Relaxed structures from a DFT study of an adlayer of CN on Ir(211)

They can include metastable forms and reference structures, such as a clean host or a free molecule. Learned potentials proposed many of the starting structures, and made any amorphous part.

A slab (C6Ir72N6), relaxed in rev-vdW-DF2 with the first 36 atoms held:
84
Lattice="10.5678 0 0 -2.1136 10.3543 0 0 0 25" pbc="T T F"
Ir 9.511 0.863 6
Ir 7.397 2.589 6
Ir 5.284 4.314 6
Ir 3.17 6.04 6
Ir 1.057 7.766 6
Ir -1.057 9.492 6
Ir 3.523 0 6.788
Ir 1.409 1.726 6.788
Ir -0.705 3.451 6.788
Ir 7.75 5.177 6.788
Ir 5.636 6.903 6.788
Ir 3.523 8.629 6.788
Ir 5.988 0.863 7.575
Ir 3.875 2.589 7.575
Ir 1.761 4.314 7.575
Ir -0.352 6.04 7.575
Ir 8.102 7.766 7.575
Ir 5.988 9.492 7.575
Ir 0 0 8.363
Ir 8.454 1.726 8.363
Ir 6.341 3.451 8.363
Ir 4.227 5.177 8.363
Ir 2.114 6.903 8.363
Ir 0 8.629 8.363
Ir 2.466 0.863 9.151
Ir 0.352 2.589 9.151
Ir 8.806 4.314 9.151
Ir 6.693 6.04 9.151
Ir 4.579 7.766 9.151
Ir 2.466 9.492 9.151
Ir 7.045 0 9.938
Ir 4.932 1.726 9.938
Ir 2.818 3.451 9.938
Ir 0.705 5.177 9.938
Ir -1.409 6.903 9.938
Ir 7.045 8.629 9.938
Ir 9.497 0.844 10.687
Ir 7.387 2.575 10.665
Ir 5.271 4.296 10.688
Ir 3.159 6.025 10.667
Ir 1.044 7.749 10.69
Ir -1.067 9.477 10.666
Ir 1.397 1.714 11.478
Ir 9.856 3.438 11.477
Ir 7.742 5.167 11.476
Ir 5.631 6.886 11.476
Ir 3.511 8.619 11.475
Ir 1.404 10.341 11.474
Ir 5.979 0.856 12.297
Ir 3.873 2.586 12.311
Ir 1.753 4.309 12.299
Ir -0.353 6.033 12.296
Ir 8.104 7.75 12.298
Ir 5.99 9.488 12.326
Ir 8.424 1.771 13.071
Ir 6.396 3.427 13.072
Ir 4.2 5.221 13.074
Ir 2.167 6.881 13.075
Ir -0.028 8.67 13.076
Ir -2.057 10.331 13.071
Ir 2.48 0.871 13.797
Ir 8.818 4.324 13.796
Ir 4.592 7.776 13.798
Ir 0.325 2.546 13.886
Ir 6.663 5.997 13.888
Ir 2.436 9.447 13.888
C 9.656 1.037 14.601
Ir 4.928 1.721 14.649
Ir 2.841 3.412 14.619
C 5.427 4.488 14.606
Ir 0.694 5.175 14.645
Ir -1.398 6.88 14.645
C 1.2 7.936 14.612
Ir 7.024 8.631 14.625
Ir 4.948 10.323 14.626
N 9.014 0.245 15.417
N 4.782 3.706 15.429
N 0.568 7.156 15.446
C 5.691 0.813 16.207
C 1.463 4.261 16.202
C 8.125 7.452 16.203
N 6.354 0.065 16.867
N 2.12 3.509 16.862
N 7.26 7.951 16.864

A slab (C6Ir72N6), relaxed in rev-vdW-DF2 with the first 36 atoms held:
84
Lattice="10.5678 0 0 -2.1136 10.3543 0 0 0 25" pbc="T T F"
Ir 9.511 0.863 6
Ir 7.397 2.589 6
Ir 5.284 4.314 6
Ir 3.17 6.04 6
Ir 1.057 7.766 6
Ir -1.057 9.492 6
Ir 3.523 0 6.788
Ir 1.409 1.726 6.788
Ir -0.705 3.451 6.788
Ir 7.75 5.177 6.788
Ir 5.636 6.903 6.788
Ir 3.523 8.629 6.788
Ir 5.988 0.863 7.575
Ir 3.875 2.589 7.575
Ir 1.761 4.314 7.575
Ir -0.352 6.04 7.575
Ir 8.102 7.766 7.575
Ir 5.988 9.492 7.575
Ir 0 0 8.363
Ir 8.454 1.726 8.363
Ir 6.341 3.451 8.363
Ir 4.227 5.177 8.363
Ir 2.114 6.903 8.363
Ir 0 8.629 8.363
Ir 2.466 0.863 9.151
Ir 0.352 2.589 9.151
Ir 8.806 4.314 9.151
Ir 6.693 6.04 9.151
Ir 4.579 7.766 9.151
Ir 2.466 9.492 9.151
Ir 7.045 0 9.938
Ir 4.932 1.726 9.938
Ir 2.818 3.451 9.938
Ir 0.705 5.177 9.938
Ir -1.409 6.903 9.938
Ir 7.045 8.629 9.938
Ir 9.496 0.84 10.672
Ir 7.383 2.57 10.683
Ir 5.275 4.304 10.668
Ir 3.157 6.016 10.693
Ir 1.054 7.751 10.668
Ir -1.07 9.469 10.69
Ir 1.403 1.701 11.478
Ir 9.85 3.438 11.474
Ir 7.741 5.165 11.473
Ir 5.62 6.893 11.476
Ir 3.517 8.604 11.489
Ir 1.41 10.343 11.478
Ir 5.992 0.855 12.297
Ir 3.879 2.566 12.296
Ir 1.77 4.318 12.331
Ir -0.368 6.04 12.294
Ir 8.105 7.76 12.31
Ir 5.975 9.476 12.309
Ir 4.269 5.176 13.009
Ir 2.08 6.927 13.031
Ir 10.535 0.054 13.08
Ir 8.495 1.7 13.067
Ir 6.327 3.488 13.086
Ir 0.061 8.606 13.087
Ir 0.386 2.614 13.798
Ir 6.7 6.049 13.777
Ir 2.485 9.476 13.795
Ir 2.436 0.835 13.875
Ir 8.771 4.264 13.901
Ir 4.556 7.72 13.878
Ir 4.942 1.69 14.642
C 7.528 2.755 14.617
Ir 2.838 3.564 14.647
Ir 0.672 5.097 14.579
Ir 7.07 8.601 14.625
C -0.911 9.67 14.593
Ir 7.031 -0.001 14.653
Ir -1.412 6.922 14.657
C 3.669 5.335 15.121
N -1.564 8.893 15.423
N 6.909 1.972 15.459
N 4.013 6.438 15.508
C 3.868 2.281 16.177
C -0.427 6.149 16.156
C 5.697 9.444 16.204
N 0.435 5.53 16.734
N 3.019 2.804 16.845
N 6.361 8.695 16.86

A slab (C7Ir72N7), relaxed in rev-vdW-DF2 with the first 36 atoms held:
86
Lattice="10.5678 0 0 -2.1136 10.3543 0 0 0 25" pbc="T T F"
Ir 9.511 0.863 6
Ir 7.397 2.589 6
Ir 5.284 4.314 6
Ir 3.17 6.04 6
Ir 1.057 7.766 6
Ir -1.057 9.492 6
Ir 3.523 0 6.788
Ir 1.409 1.726 6.788
Ir -0.705 3.451 6.788
Ir 7.75 5.177 6.788
Ir 5.636 6.903 6.788
Ir 3.523 8.629 6.788
Ir 5.988 0.863 7.575
Ir 3.875 2.589 7.575
Ir 1.761 4.314 7.575
Ir -0.352 6.04 7.575
Ir 8.102 7.766 7.575
Ir 5.988 9.492 7.575
Ir 0 0 8.363
Ir 8.454 1.726 8.363
Ir 6.341 3.451 8.363
Ir 4.227 5.177 8.363
Ir 2.114 6.903 8.363
Ir 0 8.629 8.363
Ir 2.466 0.863 9.151
Ir 0.352 2.589 9.151
Ir 8.806 4.314 9.151
Ir 6.693 6.04 9.151
Ir 4.579 7.766 9.151
Ir 2.466 9.492 9.151
Ir 7.045 0 9.938
Ir 4.932 1.726 9.938
Ir 2.818 3.451 9.938
Ir 0.705 5.177 9.938
Ir -1.409 6.903 9.938
Ir 7.045 8.629 9.938
Ir 9.502 0.842 10.69
Ir 7.387 2.573 10.664
Ir 5.279 4.304 10.683
Ir 3.161 6.024 10.664
Ir 1.042 7.75 10.689
Ir -1.063 9.481 10.666
Ir 1.407 1.71 11.495
Ir 9.86 3.432 11.475
Ir 7.742 5.164 11.476
Ir 5.631 6.885 11.474
Ir 3.511 8.617 11.478
Ir 1.399 10.343 11.494
Ir 5.977 0.853 12.299
Ir 3.868 2.571 12.316
Ir 1.76 4.295 12.3
Ir -0.35 6.032 12.309
Ir 8.096 7.752 12.296
Ir 5.989 9.483 12.31
Ir 8.424 1.765 13.071
Ir 6.396 3.423 13.066
Ir 4.204 5.207 13.069
Ir 2.178 6.869 13.068
Ir -0.028 8.648 13.059
Ir -2.069 10.32 13.059
Ir 8.822 4.319 13.793
Ir 4.599 7.767 13.795
Ir 2.466 0.845 13.888
Ir 0.311 2.552 13.88
Ir 6.669 5.989 13.886
Ir 2.46 9.426 13.879
C 9.648 1.039 14.604
Ir 2.86 3.438 14.627
C 5.435 4.488 14.603
Ir 0.708 5.163 14.65
Ir -1.381 6.853 14.619
C 1.21 7.926 14.602
Ir 4.962 10.301 14.62
Ir 4.964 1.723 14.652
Ir 7.054 8.615 14.652
N 9.017 0.243 15.421
N 4.795 3.696 15.424
N 0.562 7.146 15.42
C 2.025 0.297 15.719
C 5.718 0.806 16.21
C 1.488 4.277 16.213
C 7.823 7.701 16.205
N 8.48 6.927 16.84
N -0.389 10.274 16.788
N 6.373 0.039 16.856
N 2.182 3.557 16.871

A slab (C7Ir72N7), relaxed in rev-vdW-DF2 with the first 36 atoms held:
86
Lattice="10.5678 0 0 -2.1136 10.3543 0 0 0 25" pbc="T T F"
Ir 9.511 0.863 6
Ir 7.397 2.589 6
Ir 5.284 4.314 6
Ir 3.17 6.04 6
Ir 1.057 7.766 6
Ir -1.057 9.492 6
Ir 3.523 0 6.788
Ir 1.409 1.726 6.788
Ir -0.705 3.451 6.788
Ir 7.75 5.177 6.788
Ir 5.636 6.903 6.788
Ir 3.523 8.629 6.788
Ir 5.988 0.863 7.575
Ir 3.875 2.589 7.575
Ir 1.761 4.314 7.575
Ir -0.352 6.04 7.575
Ir 8.102 7.766 7.575
Ir 5.988 9.492 7.575
Ir 0 0 8.363
Ir 8.454 1.726 8.363
Ir 6.341 3.451 8.363
Ir 4.227 5.177 8.363
Ir 2.114 6.903 8.363
Ir 0 8.629 8.363
Ir 2.466 0.863 9.151
Ir 0.352 2.589 9.151
Ir 8.806 4.314 9.151
Ir 6.693 6.04 9.151
Ir 4.579 7.766 9.151
Ir 2.466 9.492 9.151
Ir 7.045 0 9.938
Ir 4.932 1.726 9.938
Ir 2.818 3.451 9.938
Ir 0.705 5.177 9.938
Ir -1.409 6.903 9.938
Ir 7.045 8.629 9.938
Ir 9.496 0.842 10.67
Ir 7.39 2.579 10.679
Ir 5.274 4.305 10.668
Ir 3.155 6.021 10.695
Ir 1.059 7.754 10.668
Ir -1.066 9.468 10.691
Ir 1.406 1.7 11.479
Ir 9.85 3.438 11.474
Ir 7.742 5.166 11.473
Ir 5.618 6.896 11.477
Ir 3.511 8.607 11.511
Ir 1.415 10.342 11.495
Ir 5.984 0.844 12.303
Ir 3.884 2.562 12.298
Ir 1.773 4.316 12.33
Ir -0.371 6.037 12.293
Ir 8.104 7.76 12.308
Ir 5.97 9.478 12.309
Ir 4.273 5.173 13.005
Ir 2.074 6.91 13.021
Ir 10.531 0.056 13.077
Ir 8.489 1.701 13.062
Ir 6.328 3.485 13.08
Ir 0.045 8.604 13.07
Ir 0.382 2.616 13.796
Ir 6.704 6.048 13.774
Ir 2.419 0.853 13.872
Ir 8.771 4.265 13.902
Ir 4.58 7.714 13.873
Ir 2.466 9.459 13.885
Ir 4.948 1.72 14.641
C 7.532 2.763 14.617
Ir 0.671 5.099 14.581
Ir 7.075 8.602 14.626
C -0.917 9.678 14.591
Ir 7.06 0.014 14.655
Ir 2.836 3.561 14.65
Ir -1.409 6.924 14.659
C 3.655 5.33 15.134
N -1.559 8.893 15.417
N 6.908 1.977 15.454
N 4.032 6.43 15.487
C 2.041 8.953 15.729
C 3.867 2.283 16.182
C -0.436 6.139 16.159
C 5.718 9.459 16.209
N 0.41 5.483 16.721
N 3.001 2.796 16.835
N 1.751 8.655 16.825
N 6.385 8.694 16.846

A slab (C7Ir72N7), relaxed in rev-vdW-DF2 with the first 36 atoms held:
86
Lattice="10.5678 0 0 -2.1136 10.3543 0 0 0 25" pbc="T T F"
Ir 9.511 0.863 6
Ir 7.397 2.589 6
Ir 5.284 4.314 6
Ir 3.17 6.04 6
Ir 1.057 7.766 6
Ir -1.057 9.492 6
Ir 3.523 0 6.788
Ir 1.409 1.726 6.788
Ir -0.705 3.451 6.788
Ir 7.75 5.177 6.788
Ir 5.636 6.903 6.788
Ir 3.523 8.629 6.788
Ir 5.988 0.863 7.575
Ir 3.875 2.589 7.575
Ir 1.761 4.314 7.575
Ir -0.352 6.04 7.575
Ir 8.102 7.766 7.575
Ir 5.988 9.492 7.575
Ir 0 0 8.363
Ir 8.454 1.726 8.363
Ir 6.341 3.451 8.363
Ir 4.227 5.177 8.363
Ir 2.114 6.903 8.363
Ir 0 8.629 8.363
Ir 2.466 0.863 9.151
Ir 0.352 2.589 9.151
Ir 8.806 4.314 9.151
Ir 6.693 6.04 9.151
Ir 4.579 7.766 9.151
Ir 2.466 9.492 9.151
Ir 7.045 0 9.938
Ir 4.932 1.726 9.938
Ir 2.818 3.451 9.938
Ir 0.705 5.177 9.938
Ir -1.409 6.903 9.938
Ir 7.045 8.629 9.938
Ir 9.501 0.843 10.69
Ir 7.385 2.574 10.665
Ir 5.278 4.306 10.685
Ir 3.16 6.025 10.664
Ir 1.04 7.75 10.688
Ir -1.064 9.482 10.665
Ir 1.406 1.711 11.494
Ir 9.859 3.433 11.476
Ir 7.738 5.167 11.475
Ir 5.63 6.889 11.474
Ir 3.508 8.618 11.478
Ir 1.397 10.345 11.495
Ir 5.972 0.858 12.3
Ir 3.865 2.571 12.301
Ir 1.765 4.292 12.298
Ir -0.352 6.033 12.323
Ir 8.089 7.756 12.295
Ir 5.984 9.488 12.308
Ir 8.419 1.771 13.071
Ir 6.388 3.429 13.07
Ir 4.2 5.214 13.07
Ir 2.173 6.873 13.067
Ir -0.034 8.655 13.059
Ir -2.074 10.324 13.059
Ir 8.816 4.326 13.795
Ir 4.595 7.771 13.795
Ir 2.46 0.852 13.887
Ir 0.303 2.559 13.879
Ir 6.661 5.994 13.889
Ir 2.454 9.433 13.879
C 9.643 1.042 14.602
Ir 4.946 1.733 14.645
Ir 2.834 3.457 14.644
C 5.428 4.486 14.61
Ir 0.681 5.178 14.625
Ir -1.396 6.871 14.626
C 1.208 7.931 14.597
Ir 4.953 10.313 14.619
Ir 7.042 8.624 14.651
N 9.008 0.251 15.421
N 4.792 3.702 15.44
N 0.559 7.146 15.41
C 2.033 0.34 15.733
C 5.705 0.816 16.206
C 1.787 4.016 16.207
C 7.813 7.718 16.207
N 1.75 0.01 16.822
N 8.475 6.95 16.845
N 6.36 0.051 16.854
N 0.909 4.51 16.856

A slab (C7Ir72N7), relaxed in rev-vdW-DF2 with the first 36 atoms held:
86
Lattice="10.5678 0 0 -2.1136 10.3543 0 0 0 25" pbc="T T F"
Ir 9.511 0.863 6
Ir 7.397 2.589 6
Ir 5.284 4.314 6
Ir 3.17 6.04 6
Ir 1.057 7.766 6
Ir -1.057 9.492 6
Ir 3.523 0 6.788
Ir 1.409 1.726 6.788
Ir -0.705 3.451 6.788
Ir 7.75 5.177 6.788
Ir 5.636 6.903 6.788
Ir 3.523 8.629 6.788
Ir 5.988 0.863 7.575
Ir 3.875 2.589 7.575
Ir 1.761 4.314 7.575
Ir -0.352 6.04 7.575
Ir 8.102 7.766 7.575
Ir 5.988 9.492 7.575
Ir 0 0 8.363
Ir 8.454 1.726 8.363
Ir 6.341 3.451 8.363
Ir 4.227 5.177 8.363
Ir 2.114 6.903 8.363
Ir 0 8.629 8.363
Ir 2.466 0.863 9.151
Ir 0.352 2.589 9.151
Ir 8.806 4.314 9.151
Ir 6.693 6.04 9.151
Ir 4.579 7.766 9.151
Ir 2.466 9.492 9.151
Ir 7.045 0 9.938
Ir 4.932 1.726 9.938
Ir 2.818 3.451 9.938
Ir 0.705 5.177 9.938
Ir -1.409 6.903 9.938
Ir 7.045 8.629 9.938
Ir 9.499 0.84 10.668
Ir 7.381 2.571 10.683
Ir 5.274 4.31 10.673
Ir 3.165 6.014 10.695
Ir 1.054 7.749 10.668
Ir -1.063 9.476 10.685
Ir 1.404 1.699 11.476
Ir 9.851 3.437 11.474
Ir 7.739 5.165 11.488
Ir 5.63 6.886 11.501
Ir 3.522 8.602 11.484
Ir 1.408 10.343 11.479
Ir 5.992 0.855 12.31
Ir 3.873 2.568 12.292
Ir 1.773 4.319 12.315
Ir -0.371 6.038 12.299
Ir 8.101 7.747 12.316
Ir 5.978 9.463 12.311
Ir 4.271 5.165 13.017
Ir 2.076 6.929 13.015
Ir 10.54 0.037 13.074
Ir 8.513 1.687 13.062
Ir 6.332 3.466 13.07
Ir 0.06 8.607 13.079
Ir 0.392 2.602 13.791
Ir 2.485 9.477 13.791
Ir 2.444 0.831 13.879
Ir 8.798 4.239 13.884
Ir 6.701 6.026 13.868
Ir 4.544 7.727 13.88
Ir 4.959 1.674 14.616
C 7.538 2.74 14.602
Ir 0.677 5.078 14.583
Ir 7.087 8.63 14.633
C -0.897 9.672 14.592
Ir 2.839 3.531 14.677
Ir -1.37 6.935 14.659
Ir 4.932 10.347 14.656
C 3.496 5.366 15.138
N 6.902 1.962 15.434
N 3.764 6.512 15.438
N -1.551 8.89 15.421
C 6.487 5.477 15.739
C 3.575 2.544 16.2
C -0.415 6.141 16.168
C 5.708 9.454 16.214
N 0.415 5.484 16.748
N 4.231 1.756 16.82
N 6.373 5.093 16.842
N 6.407 8.727 16.859

A slab (C9Ir72N9), relaxed in rev-vdW-DF2 with the first 36 atoms held:
90
Lattice="10.5678 0 0 -2.1136 10.3543 0 0 0 25" pbc="T T F"
Ir 9.511 0.863 6
Ir 7.397 2.589 6
Ir 5.284 4.314 6
Ir 3.17 6.04 6
Ir 1.057 7.766 6
Ir -1.057 9.492 6
Ir 3.523 0 6.788
Ir 1.409 1.726 6.788
Ir -0.705 3.451 6.788
Ir 7.75 5.177 6.788
Ir 5.636 6.903 6.788
Ir 3.523 8.629 6.788
Ir 5.988 0.863 7.575
Ir 3.875 2.589 7.575
Ir 1.761 4.314 7.575
Ir -0.352 6.04 7.575
Ir 8.102 7.766 7.575
Ir 5.988 9.492 7.575
Ir 0 0 8.363
Ir 8.454 1.726 8.363
Ir 6.341 3.451 8.363
Ir 4.227 5.177 8.363
Ir 2.114 6.903 8.363
Ir 0 8.629 8.363
Ir 2.466 0.863 9.151
Ir 0.352 2.589 9.151
Ir 8.806 4.314 9.151
Ir 6.693 6.04 9.151
Ir 4.579 7.766 9.151
Ir 2.466 9.492 9.151
Ir 7.045 0 9.938
Ir 4.932 1.726 9.938
Ir 2.818 3.451 9.938
Ir 0.705 5.177 9.938
Ir -1.409 6.903 9.938
Ir 7.045 8.629 9.938
Ir 9.505 0.852 10.663
Ir 7.396 2.581 10.683
Ir 5.278 4.303 10.663
Ir 3.169 6.033 10.683
Ir 1.051 7.755 10.663
Ir -1.058 9.484 10.683
Ir 1.4 1.712 11.494
Ir 9.858 3.436 11.496
Ir 7.741 5.163 11.494
Ir 5.631 6.887 11.496
Ir 3.514 8.615 11.494
Ir 1.404 10.339 11.495
Ir 5.978 0.843 12.311
Ir 3.864 2.57 12.299
Ir 1.751 4.294 12.311
Ir -0.363 6.022 12.298
Ir 8.092 7.746 12.31
Ir 5.977 9.473 12.299
Ir 10.535 0.015 13.051
Ir 8.496 1.687 13.051
Ir 6.308 3.467 13.052
Ir 4.269 5.138 13.05
Ir 2.081 6.918 13.052
Ir 0.041 8.59 13.05
Ir 2.441 0.814 13.871
Ir 0.351 2.572 13.884
Ir 8.782 4.266 13.87
Ir 6.692 6.023 13.884
Ir 4.555 7.717 13.871
Ir 2.465 9.475 13.884
Ir 4.967 1.711 14.626
C 7.546 2.76 14.595
Ir 0.74 5.162 14.626
C 3.319 6.213 14.596
Ir 7.08 8.614 14.626
C -0.908 9.664 14.597
Ir 2.843 3.45 14.653
Ir -1.384 6.902 14.653
Ir 4.957 10.353 14.653
N 6.907 1.97 15.41
N 2.68 5.422 15.41
N -1.547 8.874 15.41
C -0.1 2.014 15.708
C 6.239 5.463 15.707
C 2.012 8.915 15.707
C 3.611 2.555 16.218
C -0.615 6.007 16.218
C 5.726 9.458 16.218
N 10.151 1.622 16.767
N 4.3 1.797 16.84
N 5.923 5.072 16.767
N 0.074 5.249 16.839
N 1.696 8.523 16.767
N 6.414 8.7 16.84

A slab (C9Ir72N9), relaxed in rev-vdW-DF2 with the first 36 atoms held:
90
Lattice="10.5678 0 0 -2.1136 10.3543 0 0 0 25" pbc="T T F"
Ir 9.511 0.863 6
Ir 7.397 2.589 6
Ir 5.284 4.314 6
Ir 3.17 6.04 6
Ir 1.057 7.766 6
Ir -1.057 9.492 6
Ir 3.523 0 6.788
Ir 1.409 1.726 6.788
Ir -0.705 3.451 6.788
Ir 7.75 5.177 6.788
Ir 5.636 6.903 6.788
Ir 3.523 8.629 6.788
Ir 5.988 0.863 7.575
Ir 3.875 2.589 7.575
Ir 1.761 4.314 7.575
Ir -0.352 6.04 7.575
Ir 8.102 7.766 7.575
Ir 5.988 9.492 7.575
Ir 0 0 8.363
Ir 8.454 1.726 8.363
Ir 6.341 3.451 8.363
Ir 4.227 5.177 8.363
Ir 2.114 6.903 8.363
Ir 0 8.629 8.363
Ir 2.466 0.863 9.151
Ir 0.352 2.589 9.151
Ir 8.806 4.314 9.151
Ir 6.693 6.04 9.151
Ir 4.579 7.766 9.151
Ir 2.466 9.492 9.151
Ir 7.045 0 9.938
Ir 4.932 1.726 9.938
Ir 2.818 3.451 9.938
Ir 0.705 5.177 9.938
Ir -1.409 6.903 9.938
Ir 7.045 8.629 9.938
Ir 9.504 0.853 10.662
Ir 7.395 2.583 10.683
Ir 5.276 4.304 10.664
Ir 3.167 6.035 10.685
Ir 1.05 7.756 10.663
Ir -1.061 9.485 10.682
Ir 1.397 1.713 11.495
Ir 9.858 3.437 11.494
Ir 7.74 5.164 11.495
Ir 5.629 6.89 11.495
Ir 3.512 8.618 11.493
Ir 1.4 10.339 11.496
Ir 5.974 0.846 12.31
Ir 3.86 2.575 12.299
Ir 1.75 4.295 12.296
Ir -0.358 6.017 12.298
Ir 8.09 7.745 12.324
Ir 5.972 9.477 12.297
Ir 10.529 0.021 13.051
Ir 8.491 1.69 13.051
Ir 6.305 3.471 13.052
Ir 4.262 5.144 13.052
Ir 2.078 6.925 13.052
Ir 0.034 8.591 13.051
Ir 2.437 0.82 13.869
Ir 0.347 2.577 13.881
Ir 8.774 4.271 13.87
Ir 6.687 6.028 13.886
Ir 4.548 7.719 13.871
Ir 2.461 9.478 13.883
Ir 4.959 1.719 14.625
C 7.542 2.764 14.596
Ir 2.828 3.458 14.647
Ir 0.719 5.179 14.646
C 3.314 6.211 14.602
Ir -1.403 6.919 14.632
Ir 7.068 8.63 14.632
C -0.908 9.669 14.59
Ir 7.061 0.006 14.651
N 6.9 1.976 15.411
N 2.676 5.427 15.422
N -1.552 8.878 15.401
C -0.096 2.047 15.717
C 6.216 5.466 15.704
C 2.024 8.91 15.708
C 3.6 2.561 16.212
C -0.312 5.756 16.214
C 5.716 9.469 16.218
N 10.17 1.696 16.794
N 4.286 1.801 16.835
N 5.873 5.068 16.753
N -1.191 6.279 16.838
N 1.733 8.503 16.769
N 6.408 8.715 16.842

A slab (C9Ir72N9), relaxed in rev-vdW-DF2 with the first 36 atoms held:
90
Lattice="10.5678 0 0 -2.1136 10.3543 0 0 0 25" pbc="T T F"
Ir 9.511 0.863 6
Ir 7.397 2.589 6
Ir 5.284 4.314 6
Ir 3.17 6.04 6
Ir 1.057 7.766 6
Ir -1.057 9.492 6
Ir 3.523 0 6.788
Ir 1.409 1.726 6.788
Ir -0.705 3.451 6.788
Ir 7.75 5.177 6.788
Ir 5.636 6.903 6.788
Ir 3.523 8.629 6.788
Ir 5.988 0.863 7.575
Ir 3.875 2.589 7.575
Ir 1.761 4.314 7.575
Ir -0.352 6.04 7.575
Ir 8.102 7.766 7.575
Ir 5.988 9.492 7.575
Ir 0 0 8.363
Ir 8.454 1.726 8.363
Ir 6.341 3.451 8.363
Ir 4.227 5.177 8.363
Ir 2.114 6.903 8.363
Ir 0 8.629 8.363
Ir 2.466 0.863 9.151
Ir 0.352 2.589 9.151
Ir 8.806 4.314 9.151
Ir 6.693 6.04 9.151
Ir 4.579 7.766 9.151
Ir 2.466 9.492 9.151
Ir 7.045 0 9.938
Ir 4.932 1.726 9.938
Ir 2.818 3.451 9.938
Ir 0.705 5.177 9.938
Ir -1.409 6.903 9.938
Ir 7.045 8.629 9.938
Ir 9.505 0.851 10.664
Ir 7.4 2.582 10.683
Ir 5.274 4.299 10.661
Ir 3.167 6.038 10.681
Ir 1.049 7.755 10.664
Ir -1.056 9.488 10.685
Ir 1.401 1.701 11.504
Ir 9.862 3.439 11.491
Ir 7.743 5.168 11.489
Ir 5.633 6.89 11.491
Ir 3.514 8.619 11.49
Ir 1.394 10.337 11.505
Ir 5.981 0.855 12.308
Ir 3.883 2.588 12.26
Ir 1.761 4.299 12.322
Ir -0.368 6.026 12.297
Ir 8.089 7.746 12.311
Ir 5.979 9.474 12.298
Ir 6.316 3.479 13.047
Ir 4.273 5.149 13.046
Ir 10.54 0.014 13.057
Ir 8.498 1.69 13.055
Ir 2.078 6.924 13.054
Ir 0.036 8.595 13.057
Ir 0.335 2.589 13.875
Ir 8.782 4.266 13.868
Ir 6.692 6.025 13.882
Ir 4.554 7.721 13.866
Ir 2.482 9.463 13.873
Ir 2.412 0.783 14.052
Ir 4.972 1.751 14.604
C 7.542 2.768 14.594
Ir 2.868 3.482 14.614
Ir 0.738 5.176 14.632
C 3.328 6.215 14.59
Ir 7.065 8.611 14.628
C -0.953 9.612 14.596
Ir 7.069 0.006 14.652
Ir -1.389 6.89 14.655
N 6.869 1.989 15.403
N 2.703 5.399 15.399
N -1.581 8.839 15.438
C 3.052 1.569 15.726
C -0.148 2.053 15.7
C 6.247 5.458 15.705
C 2.07 8.908 15.71
C -0.613 6.003 16.221
C 5.712 9.463 16.22
N 3.569 2.292 16.572
N 10.105 1.673 16.763
N 5.951 5.065 16.769
N 1.78 8.564 16.793
N 6.387 8.697 16.846
N 0.086 5.26 16.85

A slab (C9Ir72N9), relaxed in rev-vdW-DF2 with the first 36 atoms held:
90
Lattice="10.5678 0 0 -2.1136 10.3543 0 0 0 25" pbc="T T F"
Ir 9.511 0.863 6
Ir 7.397 2.589 6
Ir 5.284 4.314 6
Ir 3.17 6.04 6
Ir 1.057 7.766 6
Ir -1.057 9.492 6
Ir 3.523 0 6.788
Ir 1.409 1.726 6.788
Ir -0.705 3.451 6.788
Ir 7.75 5.177 6.788
Ir 5.636 6.903 6.788
Ir 3.523 8.629 6.788
Ir 5.988 0.863 7.575
Ir 3.875 2.589 7.575
Ir 1.761 4.314 7.575
Ir -0.352 6.04 7.575
Ir 8.102 7.766 7.575
Ir 5.988 9.492 7.575
Ir 0 0 8.363
Ir 8.454 1.726 8.363
Ir 6.341 3.451 8.363
Ir 4.227 5.177 8.363
Ir 2.114 6.903 8.363
Ir 0 8.629 8.363
Ir 2.466 0.863 9.151
Ir 0.352 2.589 9.151
Ir 8.806 4.314 9.151
Ir 6.693 6.04 9.151
Ir 4.579 7.766 9.151
Ir 2.466 9.492 9.151
Ir 7.045 0 9.938
Ir 4.932 1.726 9.938
Ir 2.818 3.451 9.938
Ir 0.705 5.177 9.938
Ir -1.409 6.903 9.938
Ir 7.045 8.629 9.938
Ir 9.503 0.846 10.665
Ir 7.392 2.579 10.678
Ir 5.273 4.311 10.671
Ir 3.173 6.032 10.689
Ir 1.059 7.752 10.664
Ir -1.06 9.479 10.686
Ir 1.402 1.705 11.497
Ir 9.857 3.432 11.493
Ir 7.741 5.163 11.486
Ir 5.629 6.888 11.502
Ir 3.513 8.604 11.509
Ir 1.411 10.341 11.496
Ir 5.978 0.839 12.314
Ir 3.868 2.563 12.295
Ir 1.768 4.305 12.312
Ir -0.373 6.029 12.295
Ir 8.096 7.745 12.311
Ir 5.969 9.462 12.31
Ir 8.488 1.678 13.046
Ir 4.268 5.159 13.001
Ir 2.069 6.9 12.999
Ir 10.532 0.02 13.055
Ir 6.327 3.46 13.062
Ir 0.045 8.596 13.059
Ir 2.447 0.826 13.863
Ir 0.375 2.583 13.88
Ir 8.787 4.257 13.869
Ir 6.701 6.024 13.861
Ir 4.563 7.716 13.878
Ir 2.467 9.454 13.883
Ir 4.966 1.709 14.621
C 7.541 2.754 14.597
Ir 0.69 5.126 14.582
Ir 7.083 8.63 14.633
C -0.9 9.669 14.585
Ir 7.07 0.006 14.661
Ir 2.848 3.552 14.683
Ir -1.374 6.936 14.659
C 3.487 5.364 15.177
N 6.907 1.968 15.422
N 3.824 6.499 15.425
N -1.549 8.889 15.41
C -0.075 2.037 15.708
C 6.489 5.447 15.724
C 1.997 8.93 15.709
C 3.583 2.568 16.21
C -0.443 6.127 16.177
C 5.728 9.466 16.221
N 0.378 5.435 16.73
N 10.172 1.667 16.774
N 4.272 1.796 16.814
N 6.369 5.04 16.817
N 1.663 8.588 16.78
N 6.421 8.703 16.834
